Relaxed structures: LuCuO2

In LuCuO2, one Lu atom in 7 was replaced by Zr or Hf. All runs used one cell of 28 atoms, in which the atoms and the lattice relaxed.

LuCuO2 (R-3m), relaxed in r2SCAN+D3(BJ)-ATM:
{"group": "R-3m", "cell": {"a": 3.416, "c": 17.057}, "sites": [["Cu", "3b", 0, 0, 0.5], ["Lu", "3a", 0, 0, 0], ["O", "6c", 0, 0, 0.3938]]}

Zr substituting for Lu in LuCuO2 (R-3m), 1 in 7, spin-polarized, relaxed in r2SCAN:
{"group": "R-3", "cell": {"a": 9.09, "c": 16.923}, "sites": [["Cu", "3b", 0, 0, 0.5], ["Cu", "18f", 0.0452, 0.2281, 0.1651], ["Lu", "18f", 0.0464, 0.2371, 0.6664], ["O", "6c", 0, 0, 0.3934], ["O", "18f", 0.0469, 0.2357, 0.0574], ["O", "18f", 0.0478, 0.2369, 0.2725], ["Zr", "3a", 0, 0, 0]]}

Zr substituting for Lu in LuCuO2 (R-3m), 1 in 7, spin-polarized, relaxed in PBEsol (doubtful):
{"group": "R-3", "cell": {"a": 9.003, "c": 16.948}, "sites": [["Cu", "3b", 0, 0, 0.5], ["Cu", "18f", 0.0463, 0.8119, 0.1667], ["Lu", "18f", 0.0477, 0.8096, 0.6664], ["O", "6c", 0, 0, 0.3932], ["O", "18f", 0.0452, 0.8172, 0.0594], ["O", "18f", 0.0481, 0.8101, 0.2737], ["Zr", "3a", 0, 0, 0]]}

Zr substituting for Lu in LuCuO2 (R-3m), 1 in 7, spin-polarized, relaxed in r2SCAN+D3(BJ)-ATM:
{"group": "R-3", "cell": {"a": 9.064, "c": 16.903}, "sites": [["Cu", "3b", 0, 0, 0.5], ["Cu", "18f", 0.0449, 0.2272, 0.1651], ["Lu", "18f", 0.0464, 0.2371, 0.6663], ["O", "6c", 0, 0, 0.3935], ["O", "18f", 0.0469, 0.2358, 0.0575], ["O", "18f", 0.0477, 0.2368, 0.2724], ["Zr", "3a", 0, 0, 0]]}

Hf substituting for Lu in LuCuO2 (R-3m), 1 in 7, relaxed in r2SCAN:
{"group": "R-3", "cell": {"a": 9.022, "c": 17.102}, "sites": [["Cu", "3b", 0, 0, 0.5], ["Cu", "18f", 0.0438, 0.2302, 0.1671], ["Hf", "3a", 0, 0, 0], ["Lu", "18f", 0.0479, 0.2382, 0.667], ["O", "6c", 0, 0, 0.3931], ["O", "18f", 0.045, 0.2236, 0.0595], ["O", "18f", 0.0482, 0.239, 0.2741]]}

Hf substituting for Lu in LuCuO2 (R-3m), 1 in 7, relaxed in PBEsol:
{"group": "R-3", "cell": {"a": 8.989, "c": 17.002}, "sites": [["Cu", "3b", 0, 0, 0.5], ["Cu", "18f", 0.0441, 0.2307, 0.167], ["Hf", "3a", 0, 0, 0], ["Lu", "18f", 0.0479, 0.2382, 0.667], ["O", "6c", 0, 0, 0.3931], ["O", "18f", 0.045, 0.2241, 0.0596], ["O", "18f", 0.0484, 0.2392, 0.274]]}

Hf substituting for Lu in LuCuO2 (R-3m), 1 in 7, relaxed in r2SCAN+D3(BJ)-ATM:
{"group": "R-3", "cell": {"a": 8.996, "c": 17.07}, "sites": [["Cu", "3b", 0, 0, 0.5], ["Cu", "18f", 0.0437, 0.2306, 0.167], ["Hf", "3a", 0, 0, 0], ["Lu", "18f", 0.0479, 0.2383, 0.6671], ["O", "6c", 0, 0, 0.3932], ["O", "18f", 0.045, 0.2238, 0.0596], ["O", "18f", 0.0482, 0.2391, 0.274]]}
